Relaxed structures from a DFT study of Cl on O's site in amorphous Ga-Zn oxide (Ga:Zn = 2:1)

They can include metastable forms and reference structures, such as a clean host or a free molecule. Learned potentials proposed many of the starting structures, and made any amorphous part.

A periodic cell (ClGa48O95Zn24, charge +1), relaxed in r2SCAN:
168
Lattice="12.9038 0 0 0 12.9038 0 0 0 12.9038" pbc="T T T"
O 6.657 6.271 0.048
Ga 5.641 2.7 0.119
O 10.973 2.698 0.141
Zn 2.552 11.945 0.094
O 9.059 0.25 0.245
Zn 2.597 4.755 0.197
Ga 9.154 3.243 0.287
O 9.389 5.08 0.282
Ga 12.183 10.811 0.295
O 5.855 0.741 0.44
O 0.966 3.565 0.46
Ga 4.771 9.344 0.517
O 3.787 3.126 0.687
O 4.295 11.09 0.657
O 9.118 10.386 1.128
O 11.554 12.44 1.11
O 1.83 0.68 1.164
O 11.967 6.021 1.243
O 6.418 8.952 1.309
O 11.662 9.324 1.27
Ga 9.735 12.045 1.547
Ga 1.911 7.67 1.562
Ga 5.249 12.312 1.642
O 2.075 5.857 1.716
Ga 7.019 7.163 1.668
O 8.847 7.29 1.677
O 3.657 8.383 1.665
Ga 10.181 6.036 1.812
O 5.984 3.225 1.924
O 8.924 2.578 2.034
Zn 0.439 4.772 2.009
Zn 12.861 0.665 2.063
Ga 7.664 10.037 2.091
O 6.821 11.7 2.429
Ga 4.195 3.456 2.459
Zn 10.636 3.008 2.637
Ga 2.557 0.62 2.88
O 12.305 2.331 2.931
Ga 7.44 2.97 3.033
O 0.964 8.412 2.968
Ga 12.125 9.036 2.978
O 5.954 6.951 3.12
O 4.095 12.533 3.086
O 10.314 4.855 3.209
Ga 4.554 8.12 3.318
O 9.394 12.319 3.327
O 3.157 2.278 3.443
O 0.999 12.809 3.514
O 4.112 4.722 3.711
O 10.995 7.733 3.704
O 8.08 9.394 3.8
Ga 7.663 12.642 3.846
O 7.593 4.542 3.918
O 7.011 1.433 4.031
O 0.572 4.758 3.951
O 11.93 10.579 4.022
O 5.051 9.766 4.068
Zn 5.841 5.343 4.33
O 3.217 7.438 4.343
Zn 2.409 5.607 4.353
Ga 0.029 3.076 4.497
Ga 9.45 8.263 4.59
O 1.862 10.476 4.645
Zn 3.715 11.196 4.568
Zn 12.211 6.347 4.705
Zn 10.25 11.155 4.74
Ga 9.256 5.102 4.774
Ga 1.787 8.619 4.829
Ga 0.41 11.604 4.752
Ga 6.669 9.914 4.943
O 8.51 6.794 5.046
O 1.278 1.974 5.278
Ga 2.93 2.73 5.268
O 7.162 11.658 5.356
Zn 5.854 1.767 5.528
O 0.845 7.147 5.461
O 10.897 5.552 5.799
O 9.822 9.477 5.95
O 4.05 1.593 6.117
O 11.979 2.823 6.054
O 6.195 3.568 6.138
O 9.178 3.696 6.122
O 2.847 4.389 6.069
O 5.26 6.23 6.089
O 9.667 12.336 6.11
O 12.568 12.556 6.181
Zn 7.071 6.912 6.297
O 6.604 8.809 6.391
Zn 3.752 7.285 6.536
O 2.774 8.911 6.522
O 3.812 11.759 6.47
Ga 0.259 1.376 6.789
Ga 10.889 4.06 6.858
Zn 4.849 4.56 7.023
Ga 8.088 12.148 7.061
Ga 7.677 3.82 7.163
O 12.606 9.059 7.256
Ga 3.397 0.441 7.437
Zn 0.777 7.456 7.442
Ga 10.919 12.622 7.431
Cl 6.534 0.832 7.521
Ga 10.836 9.383 7.471
Ga 3.25 10.331 7.503
O 7.543 5.623 7.683
O 1.754 1.29 7.912
Ga 2.347 4.841 7.851
O 2.484 6.62 7.865
O 11.769 1.205 8.12
Ga 6.379 9.359 8.096
O 7.211 10.979 8.237
O 11.241 11.047 8.384
O 9.194 0.062 8.493
O 0.869 4.068 8.528
Zn 0.304 10.408 8.523
O 1.986 11.209 8.495
O 3.906 4.138 8.635
O 4.608 9.488 8.633
O 10.957 4.234 8.694
O 7.948 3.087 8.804
O 12.564 6.724 8.961
O 4.086 0.196 9.104
O 10.242 8.521 9.057
O 7.269 8.139 9.208
Ga 7.182 6.224 9.341
Ga 8.433 1.436 9.443
Zn 1.544 2.433 9.48
Ga 12.488 4.987 9.466
Zn 9.355 4.079 9.799
Ga 11.44 1.582 9.867
Ga 11.8 8.028 9.996
Ga 7.23 11.511 10.068
Zn 2.69 12.032 10.074
O 5.625 5.821 10.158
Ga 8.75 8.819 10.168
O 0.27 9.253 10.16
Zn 10.569 11.36 10.292
O 8.767 10.615 10.434
O 9.794 2.247 10.473
Ga 4.204 4.199 10.474
O 8.535 5.663 10.469
Ga 4.554 9.685 10.499
O 7.383 0.386 10.612
Zn 4.201 1.399 10.561
O 12.778 2.56 10.627
O 11.483 0.052 10.852
O 2.731 2.972 10.866
O 2.894 10.195 11.032
O 5.856 10.812 10.963
O 5.326 2.848 11.194
O 12.533 5.15 11.368
O 2.833 0.314 11.579
Ga 1.345 9.373 11.619
O 11.214 7.57 11.668
O 3.748 5.469 11.805
Ga 5.21 6.566 11.779
O 4.774 8.359 11.838
O 11.088 10.389 11.846
O 8.615 8.118 11.852
Ga 12.47 3.481 12.19
Ga 8.441 6.326 12.185
Ga 7.493 0.776 12.419
Zn 10.815 0.786 12.441
O 7.591 2.644 12.481
Ga 12.515 6.681 12.516
Zn 2.31 1.999 12.627
O 1.17 7.791 12.698
Zn 10.082 9.028 12.852
O 1.065 10.707 12.897

A periodic cell (ClGa48O95Zn24, charge +1), relaxed in HSE06:
168
Lattice="12.9038 0 0 0 12.9038 0 0 0 12.9038" pbc="T T T"
O 6.656 6.285 0.036
Ga 5.639 2.687 0.125
O 10.963 2.701 0.122
Zn 2.544 11.947 0.103
Zn 2.604 4.753 0.196
O 9.055 0.253 0.258
Ga 9.15 3.233 0.296
O 9.37 5.069 0.272
Ga 12.182 10.815 0.3
O 5.859 0.731 0.441
O 0.957 3.565 0.446
Ga 4.772 9.347 0.515
O 3.786 3.123 0.695
O 4.3 11.091 0.653
O 9.108 10.393 1.135
O 11.552 12.441 1.116
O 1.828 0.679 1.181
O 11.949 6.013 1.224
O 6.421 8.965 1.303
O 11.657 9.346 1.285
Ga 9.736 12.044 1.55
Ga 7.02 7.179 1.65
Ga 1.909 7.684 1.557
Ga 5.249 12.307 1.642
O 2.063 5.873 1.691
O 8.844 7.276 1.67
O 3.654 8.397 1.663
Ga 10.164 6.015 1.786
O 5.977 3.202 1.932
O 8.913 2.586 2.043
Zn 0.439 4.789 1.996
Zn 12.86 0.663 2.085
Ga 7.661 10.044 2.1
O 6.815 11.699 2.438
Ga 4.195 3.437 2.464
Zn 10.613 3.006 2.676
Ga 2.562 0.616 2.886
O 12.278 2.321 2.958
Ga 7.43 2.963 3.045
O 0.963 8.421 2.962
Ga 12.129 9.05 2.984
O 5.947 6.962 3.09
O 4.089 12.521 3.078
O 10.292 4.862 3.2
Ga 4.551 8.124 3.31
O 9.385 12.315 3.325
O 3.174 2.263 3.462
O 1.008 12.816 3.531
O 4.105 4.726 3.684
O 11.004 7.76 3.723
O 8.079 9.393 3.803
O 7.58 4.531 3.932
O 0.574 4.754 3.939
Ga 7.66 12.639 3.851
O 7.013 1.426 4.043
O 11.934 10.593 4.024
O 5.058 9.756 4.075
Zn 5.83 5.363 4.298
Zn 2.414 5.6 4.346
O 3.215 7.438 4.33
Ga 0.029 3.082 4.5
Ga 9.453 8.267 4.597
O 1.856 10.474 4.647
Zn 3.714 11.186 4.573
Zn 12.211 6.364 4.703
Zn 10.251 11.163 4.743
Ga 9.248 5.111 4.771
Ga 1.794 8.62 4.826
Ga 0.413 11.606 4.756
Ga 6.672 9.909 4.948
O 8.513 6.8 5.048
O 1.274 1.987 5.284
Ga 2.93 2.715 5.284
O 7.168 11.652 5.359
O 0.845 7.16 5.458
Zn 5.861 1.748 5.556
O 10.899 5.548 5.78
O 9.832 9.477 5.953
O 4.047 1.583 6.13
O 11.985 2.833 6.059
O 9.18 3.712 6.121
O 2.858 4.379 6.07
O 5.269 6.228 6.068
O 9.666 12.338 6.116
O 6.2 3.54 6.164
O 12.569 12.559 6.181
Zn 7.077 6.915 6.306
O 6.609 8.814 6.4
Zn 3.757 7.284 6.523
O 2.803 8.922 6.502
O 3.805 11.758 6.475
Ga 0.255 1.374 6.787
Ga 10.89 4.069 6.848
Zn 4.858 4.56 7.01
Ga 8.091 12.145 7.066
Ga 7.682 3.817 7.162
O 12.607 9.062 7.266
Ga 3.387 0.433 7.444
Zn 0.777 7.456 7.437
Ga 10.917 12.625 7.432
Cl 6.528 0.805 7.544
Ga 10.842 9.389 7.472
Ga 3.258 10.328 7.504
O 7.528 5.615 7.687
O 2.489 6.622 7.848
O 1.745 1.287 7.909
Ga 2.361 4.848 7.852
O 11.765 1.204 8.118
Ga 6.386 9.361 8.103
O 7.224 10.973 8.243
O 11.242 11.051 8.379
O 9.193 0.061 8.489
O 0.885 4.089 8.538
Zn 0.306 10.411 8.526
O 1.996 11.198 8.498
O 3.916 4.163 8.638
O 4.618 9.488 8.635
O 10.964 4.259 8.68
O 7.957 3.071 8.79
O 12.572 6.731 8.963
O 4.076 0.202 9.107
O 10.25 8.526 9.054
O 7.281 8.135 9.201
Ga 7.183 6.223 9.342
Ga 8.436 1.429 9.443
Zn 1.534 2.444 9.477
Ga 12.492 4.997 9.461
Zn 9.359 4.073 9.777
Ga 11.439 1.575 9.865
Ga 11.807 8.034 9.99
Ga 7.239 11.503 10.072
Zn 2.701 12.026 10.079
O 5.631 5.832 10.159
Ga 8.758 8.811 10.163
O 0.268 9.261 10.164
Zn 10.573 11.355 10.293
O 8.77 10.602 10.432
O 9.798 2.246 10.454
Ga 4.207 4.195 10.475
O 8.53 5.652 10.463
Ga 4.554 9.677 10.498
O 7.402 0.373 10.62
Zn 4.187 1.401 10.568
O 12.77 2.559 10.625
O 11.474 0.056 10.853
O 2.741 2.963 10.855
O 5.864 10.795 10.949
O 2.896 10.185 11.029
O 5.322 2.85 11.208
O 12.53 5.152 11.361
O 2.821 0.313 11.588
Ga 1.344 9.377 11.617
O 11.231 7.579 11.659
O 3.753 5.465 11.798
Ga 5.206 6.568 11.773
O 8.633 8.102 11.84
O 4.773 8.359 11.841
O 11.087 10.398 11.856
Ga 12.46 3.485 12.18
Ga 8.432 6.316 12.172
Ga 7.494 0.771 12.423
Zn 10.81 0.782 12.446
O 7.589 2.633 12.494
Ga 12.516 6.683 12.508
Zn 2.304 1.997 12.633
O 1.163 7.8 12.697
Zn 10.079 9.039 12.853
O 1.058 10.709 12.887

A periodic cell (ClGa48O95Zn24, charge -1), relaxed in r2SCAN:
168
Lattice="12.9038 0 0 0 12.9038 0 0 0 12.9038" pbc="T T T"
O 6.636 6.327 0.035
Ga 5.64 2.707 0.115
O 10.969 2.675 0.116
Zn 2.593 12.022 0.052
O 9.046 0.194 0.247
Ga 9.158 3.181 0.319
O 9.242 5.024 0.347
Ga 12.181 10.858 0.317
O 5.872 0.719 0.466
O 0.947 3.409 0.533
Ga 4.754 9.337 0.538
Zn 2.83 4.809 0.605
O 3.845 2.951 0.712
O 4.285 11.082 0.676
O 1.377 6.096 0.977
O 1.797 0.637 1.141
O 11.516 12.454 1.144
O 11.789 5.907 1.233
O 9.119 10.329 1.158
O 11.707 9.386 1.336
Ga 1.83 7.844 1.42
O 6.376 8.928 1.378
Ga 9.711 12.008 1.57
Ga 6.979 7.13 1.696
O 3.633 8.333 1.657
Ga 5.242 12.311 1.663
Ga 10.078 5.955 1.84
O 8.789 7.257 1.786
O 6.045 3.353 1.858
Zn 12.859 0.703 2.042
Zn 0.334 4.688 1.953
O 8.923 2.553 2.076
Ga 7.658 10.016 2.125
O 6.797 11.679 2.472
Ga 4.238 3.437 2.566
O 3.347 5.049 2.557
Zn 10.601 2.99 2.776
Ga 2.518 0.622 2.851
O 12.271 2.295 3.011
Ga 7.404 2.965 3.042
O 0.995 8.435 2.963
Ga 12.141 9.038 3.041
O 5.877 6.846 3.121
O 4.068 12.543 3.089
O 2.928 2.319 3.344
O 10.24 4.831 3.289
Ga 4.511 8.068 3.316
O 9.345 12.271 3.348
O 0.968 12.806 3.517
O 11.002 7.751 3.757
O 8.05 9.341 3.828
O 0.48 4.774 3.882
Ga 7.62 12.66 3.897
O 7.035 1.462 4.108
O 7.581 4.446 4.095
O 5.028 9.718 4.062
O 11.921 10.574 4.082
Zn 2.352 5.561 4.212
Zn 5.794 5.284 4.309
O 4.905 3.547 4.39
O 3.213 7.374 4.376
Ga 0.126 3.059 4.522
Ga 9.441 8.241 4.623
Zn 3.712 11.201 4.564
Zn 12.184 6.307 4.699
O 1.858 10.472 4.671
Zn 10.221 11.13 4.759
Ga 0.41 11.613 4.768
Ga 9.238 5.067 4.878
Ga 1.807 8.609 4.861
Ga 6.639 9.872 4.962
O 8.499 6.776 5.078
Ga 3.108 2.783 5.176
O 1.383 2.015 5.363
O 7.181 11.594 5.373
O 0.795 7.182 5.452
Zn 5.958 2.31 5.602
O 2.74 4.471 5.893
O 10.896 5.541 5.859
O 9.792 9.453 6.002
O 12.019 2.827 6.066
O 5.279 6.071 6.094
O 9.681 12.345 6.11
O 4.15 1.74 6.245
O 9.162 3.689 6.244
O 12.598 12.559 6.211
Zn 7.056 6.866 6.321
O 6.544 8.758 6.413
Zn 3.764 7.188 6.489
O 2.911 8.912 6.473
O 3.84 11.793 6.451
Ga 0.319 1.383 6.808
Ga 10.908 4.031 6.904
Zn 5.192 4.362 7.103
Ga 8.103 12.139 7.061
Ga 7.547 3.742 7.181
O 12.612 9.054 7.201
Ga 3.48 0.498 7.422
Cl 6.583 0.823 7.436
Zn 0.755 7.423 7.438
Ga 10.933 12.629 7.433
Ga 10.848 9.347 7.503
Ga 3.302 10.344 7.48
Ga 2.425 4.831 7.716
O 7.582 5.622 7.719
O 2.486 6.621 7.829
O 1.779 1.217 7.97
O 11.793 1.202 8.128
Ga 6.404 9.336 8.124
O 7.239 10.956 8.24
Zn 0.321 10.442 8.41
O 11.244 11.038 8.367
O 9.213 0.04 8.505
O 0.95 4.091 8.492
O 2.019 11.197 8.462
O 3.971 4.178 8.576
O 11.031 4.239 8.738
O 4.64 9.528 8.66
O 7.986 3.073 8.84
O 12.627 6.734 9.011
O 4.163 0.213 9.091
O 10.31 8.487 9.117
O 7.306 8.136 9.248
Ga 7.174 6.213 9.364
Ga 8.458 1.422 9.453
Zn 1.575 2.451 9.458
Ga 12.587 4.981 9.495
Zn 9.398 4.064 9.783
Ga 11.478 1.556 9.883
Zn 2.692 12.135 10.003
Ga 11.881 8.017 10.094
O 0.245 9.364 10.072
Ga 7.286 11.492 10.066
O 5.581 5.882 10.153
Ga 8.805 8.789 10.205
Zn 10.632 11.315 10.297
O 8.816 10.587 10.428
Zn 4.236 1.45 10.538
O 9.834 2.216 10.473
Ga 4.191 4.228 10.482
O 8.513 5.619 10.488
Ga 4.571 9.756 10.518
O 7.403 0.361 10.611
O 12.821 2.537 10.62
O 2.773 2.995 10.811
O 11.504 0.024 10.871
O 2.932 10.35 11.005
O 5.946 10.779 11.007
O 5.37 2.894 11.171
O 12.625 5.113 11.386
O 2.861 0.389 11.54
Ga 1.322 9.602 11.507
Ga 5.166 6.59 11.795
O 11.422 7.532 11.784
O 4.734 8.392 11.841
O 3.794 5.413 11.935
O 8.735 8.058 11.882
O 11.095 10.36 11.88
Ga 12.516 3.446 12.2
Ga 8.41 6.282 12.193
Ga 7.485 0.739 12.424
Zn 10.796 0.771 12.445
O 7.614 2.59 12.472
Zn 2.332 2.058 12.645
Ga 12.757 6.597 12.649
O 1.194 8.14 12.594
O 1.016 10.936 12.768
Zn 10.21 8.934 12.9

A periodic cell (ClGa48O95Zn24, charge -1), relaxed in HSE06:
168
Lattice="12.9038 0 0 0 12.9038 0 0 0 12.9038" pbc="T T T"
O 6.636 6.34 0.029
Ga 5.634 2.694 0.121
O 10.958 2.677 0.094
Zn 2.583 12.021 0.056
O 9.041 0.192 0.255
Ga 9.153 3.176 0.321
O 9.232 5.016 0.337
Ga 12.182 10.86 0.317
O 5.877 0.708 0.468
O 0.935 3.412 0.519
Ga 4.755 9.333 0.545
Zn 2.826 4.809 0.601
O 3.843 2.943 0.715
O 4.291 11.077 0.671
O 1.371 6.105 0.977
O 11.514 12.453 1.145
O 1.792 0.631 1.154
O 11.779 5.894 1.219
O 9.11 10.331 1.165
O 11.705 9.405 1.346
Ga 1.828 7.849 1.422
O 6.377 8.929 1.383
Ga 9.711 12.003 1.568
Ga 6.978 7.131 1.69
O 3.631 8.338 1.663
Ga 5.243 12.302 1.661
Ga 10.07 5.936 1.823
O 8.785 7.237 1.778
O 6.036 3.338 1.86
Zn 0.332 4.692 1.948
Zn 12.854 0.697 2.064
O 8.917 2.559 2.076
Ga 7.656 10.016 2.134
O 6.793 11.673 2.477
Ga 4.231 3.429 2.568
O 3.331 5.03 2.551
Zn 10.582 2.985 2.806
Ga 2.521 0.614 2.853
O 12.254 2.292 3.028
Ga 7.396 2.962 3.04
O 0.993 8.442 2.958
Ga 12.144 9.05 3.044
O 5.868 6.837 3.102
O 4.063 12.526 3.078
O 10.229 4.833 3.283
Ga 4.513 8.062 3.316
O 9.339 12.267 3.342
O 2.947 2.298 3.357
O 0.975 12.809 3.531
O 11.007 7.771 3.766
O 8.055 9.34 3.832
O 0.479 4.77 3.88
Ga 7.619 12.655 3.895
O 7.039 1.455 4.098
O 7.585 4.437 4.093
O 5.038 9.702 4.072
O 11.925 10.583 4.084
Zn 2.356 5.551 4.211
Zn 5.804 5.28 4.311
O 4.901 3.549 4.386
O 3.208 7.373 4.367
Ga 0.12 3.063 4.525
Ga 9.448 8.241 4.632
Zn 3.713 11.19 4.568
Zn 12.188 6.319 4.696
O 1.853 10.47 4.67
Zn 10.223 11.137 4.76
Ga 0.412 11.613 4.771
Ga 9.238 5.072 4.875
Ga 1.813 8.611 4.86
Ga 6.647 9.868 4.966
O 8.505 6.778 5.083
Ga 3.109 2.781 5.182
O 1.379 2.032 5.366
O 7.186 11.591 5.371
O 0.79 7.201 5.454
Zn 5.949 2.295 5.586
O 10.901 5.537 5.844
O 2.748 4.469 5.901
O 9.807 9.449 6.004
O 12.021 2.831 6.07
O 5.287 6.084 6.083
O 9.681 12.345 6.115
O 9.166 3.703 6.243
O 12.599 12.563 6.208
O 4.146 1.74 6.25
Zn 7.065 6.873 6.333
O 6.563 8.768 6.424
Zn 3.763 7.192 6.481
O 2.934 8.926 6.456
O 3.832 11.796 6.454
Ga 0.318 1.38 6.803
Ga 10.911 4.038 6.897
Zn 5.188 4.383 7.104
Ga 8.102 12.145 7.061
Ga 7.552 3.735 7.175
O 12.613 9.062 7.216
Ga 3.474 0.499 7.423
Cl 6.581 0.82 7.436
Zn 0.752 7.428 7.439
Ga 10.932 12.632 7.432
Ga 10.855 9.355 7.508
Ga 3.308 10.345 7.481
Ga 2.431 4.842 7.721
O 7.557 5.614 7.726
O 2.487 6.629 7.818
O 1.776 1.221 7.964
O 11.794 1.198 8.126
Ga 6.411 9.344 8.13
O 7.243 10.963 8.242
Zn 0.322 10.444 8.424
O 11.245 11.045 8.365
O 9.209 0.046 8.496
O 0.958 4.113 8.502
O 2.027 11.188 8.464
O 3.973 4.204 8.586
O 11.033 4.262 8.724
O 4.649 9.529 8.661
O 7.986 3.063 8.829
O 12.628 6.742 9.016
O 4.157 0.223 9.088
O 10.318 8.495 9.119
O 7.317 8.137 9.241
Ga 7.173 6.217 9.368
Ga 8.457 1.42 9.451
Zn 1.562 2.464 9.454
Ga 12.584 4.992 9.491
Zn 9.396 4.065 9.763
Ga 11.475 1.552 9.879
Zn 2.71 12.127 10.006
Ga 11.887 8.024 10.095
O 0.245 9.37 10.085
Ga 7.292 11.489 10.066
O 5.585 5.895 10.159
Ga 8.811 8.785 10.202
Zn 10.632 11.314 10.299
O 8.816 10.579 10.419
Zn 4.224 1.453 10.543
O 9.834 2.219 10.451
Ga 4.19 4.225 10.489
O 8.507 5.615 10.486
Ga 4.574 9.745 10.519
O 7.418 0.353 10.616
O 12.811 2.536 10.616
O 2.78 2.987 10.801
O 11.492 0.03 10.871
O 2.937 10.338 10.998
O 5.953 10.763 10.99
O 5.365 2.896 11.185
O 12.619 5.113 11.38
O 2.855 0.385 11.547
Ga 1.331 9.595 11.511
Ga 5.164 6.591 11.793
O 11.445 7.542 11.785
O 4.735 8.392 11.849
O 3.797 5.412 11.933
O 8.754 8.044 11.87
O 11.091 10.371 11.888
Ga 12.506 3.449 12.19
Ga 8.404 6.277 12.187
Ga 7.486 0.736 12.426
Zn 10.79 0.766 12.449
O 7.611 2.58 12.482
Ga 12.759 6.592 12.647
O 1.205 8.138 12.596
Zn 2.328 2.052 12.652
O 1.014 10.926 12.764
Zn 10.213 8.942 12.899

A periodic cell (Ga48O96Zn24), relaxed in r2SCAN:
168
Lattice="12.9038 0 0 0 12.9038 0 0 0 12.9038" pbc="T T T"
Zn 2.635 11.989 0.025
Ga 5.594 2.736 0.106
O 10.905 2.676 0.08
Ga 9.118 3.254 0.167
O 9.295 5.084 0.211
O 9.011 0.145 0.303
Ga 12.226 10.884 0.266
O 5.783 0.739 0.528
O 0.783 3.233 0.552
Zn 2.994 4.942 0.633
Ga 4.731 9.278 0.554
O 3.803 3.034 0.688
O 4.282 11.034 0.673
O 1.412 6.035 0.927
O 1.864 0.604 1.113
O 11.534 12.473 1.081
O 9.187 10.267 1.16
O 11.806 5.941 1.253
O 11.767 9.422 1.292
Ga 1.81 7.795 1.436
O 6.348 8.816 1.375
Ga 9.762 11.947 1.577
Ga 6.907 6.999 1.66
O 8.726 7.207 1.672
O 3.621 8.252 1.663
Ga 5.224 12.26 1.689
O 6.021 3.522 1.782
Ga 10.07 5.952 1.803
O 8.894 2.657 1.946
Zn 0.353 4.632 1.877
Zn 12.896 0.755 1.96
Ga 7.689 9.876 2.04
O 6.815 11.543 2.336
Ga 4.234 3.461 2.572
O 3.353 5.073 2.597
Zn 10.592 3.008 2.661
Ga 2.53 0.589 2.853
Ga 7.375 2.982 2.919
O 12.204 2.227 3.024
O 0.953 8.379 2.964
Ga 12.11 9.033 3.014
O 5.87 6.71 3.141
O 4.066 12.488 3.122
O 2.945 2.296 3.31
O 10.165 4.824 3.256
Ga 4.516 7.963 3.318
O 9.377 12.258 3.347
O 0.955 12.745 3.416
O 6.798 1.305 3.516
O 10.96 7.725 3.682
Ga 7.606 12.607 3.702
O 0.456 4.734 3.808
O 8.078 9.334 3.797
O 5.014 9.647 4.021
O 11.853 10.554 4.079
O 7.552 4.246 4.238
Zn 2.286 5.552 4.239
Ga 0.186 3.006 4.447
O 4.914 3.44 4.395
O 3.189 7.345 4.395
Zn 5.796 5.176 4.492
Zn 3.682 11.107 4.543
Zn 12.135 6.261 4.605
Ga 9.425 8.188 4.609
O 1.818 10.422 4.65
Ga 0.384 11.58 4.677
Zn 10.119 11.086 4.804
Ga 9.182 4.986 4.89
Ga 1.758 8.56 4.865
Ga 6.636 9.917 4.868
O 8.454 6.721 5.026
Zn 5.746 1.769 5.135
Ga 3.134 2.756 5.18
O 7.115 11.67 5.24
O 1.423 1.909 5.275
O 0.745 7.109 5.425
O 10.835 5.524 5.806
O 2.639 4.403 5.862
O 9.799 9.396 5.984
O 12.178 2.88 6.06
O 12.63 12.582 6.125
O 4.144 1.604 6.19
O 5.276 6.07 6.182
O 9.634 12.291 6.239
O 7.171 1.269 6.298
O 9.317 3.51 6.258
Zn 7.038 6.977 6.282
O 6.6 8.893 6.379
O 3.867 11.715 6.42
Zn 3.728 7.164 6.478
O 2.824 8.865 6.496
Ga 0.364 1.412 6.769
Ga 11.025 4.042 6.852
Ga 7.891 12.541 6.886
Ga 8.221 2.431 7.204
O 12.598 8.995 7.203
Ga 11.102 12.581 7.269
Ga 3.475 0.41 7.397
Zn 0.712 7.321 7.42
Ga 10.845 9.354 7.493
Ga 3.298 10.295 7.463
Ga 2.483 4.762 7.687
O 7.402 5.784 7.756
O 2.465 6.554 7.81
O 1.787 1.184 7.951
Zn 5.567 5.094 7.976
Ga 6.443 9.642 8.017
O 11.724 1.211 8.056
O 7.042 11.397 8.124
O 8.757 0.865 8.276
O 11.279 11.072 8.33
Zn 0.372 10.335 8.406
O 2.017 11.204 8.413
O 0.994 4.049 8.486
O 4.685 9.578 8.61
O 4.026 4.225 8.689
O 10.995 4.179 8.686
O 7.59 3.239 8.766
O 4.242 0.158 9.035
O 12.551 6.632 8.982
O 7.447 8.536 9.143
O 10.332 8.571 9.143
Ga 7.35 6.678 9.315
Zn 1.45 2.357 9.457
Zn 9.195 4.322 9.484
Ga 12.591 4.87 9.514
Ga 11.181 1.796 9.724
Ga 8.092 1.769 9.807
O 5.672 6.301 9.904
Ga 7.202 11.653 9.994
Zn 2.726 12.07 9.971
Ga 11.872 7.95 10.064
O 0.27 9.272 10.058
Ga 8.88 9.077 10.226
O 8.839 10.883 10.215
Zn 10.729 11.415 10.242
O 8.601 5.89 10.399
Zn 4.289 1.313 10.546
O 9.622 2.576 10.462
O 12.619 2.685 10.462
Ga 4.62 9.72 10.484
Ga 3.958 4.072 10.559
O 11.2 0.272 10.735
O 7.231 0.445 10.739
O 2.571 2.919 10.873
O 2.956 10.284 10.931
O 5.996 10.758 10.953
O 5.275 2.848 11.154
O 12.645 5.12 11.405
O 2.893 0.327 11.492
Ga 1.36 9.546 11.478
Ga 5.233 6.615 11.63
O 11.399 7.538 11.78
O 8.719 8.251 11.849
O 4.727 8.39 11.831
O 11.1 10.448 11.825
O 3.882 5.412 11.851
Ga 12.444 3.43 12.159
Ga 8.478 6.444 12.162
O 7.549 2.562 12.421
Zn 10.742 0.775 12.465
Ga 7.426 0.699 12.591
Ga 12.744 6.591 12.639
O 1.169 8.127 12.618
O 1.035 10.955 12.65
Zn 2.297 2.053 12.689
O 6.663 6.323 12.822
Zn 10.287 8.962 12.865
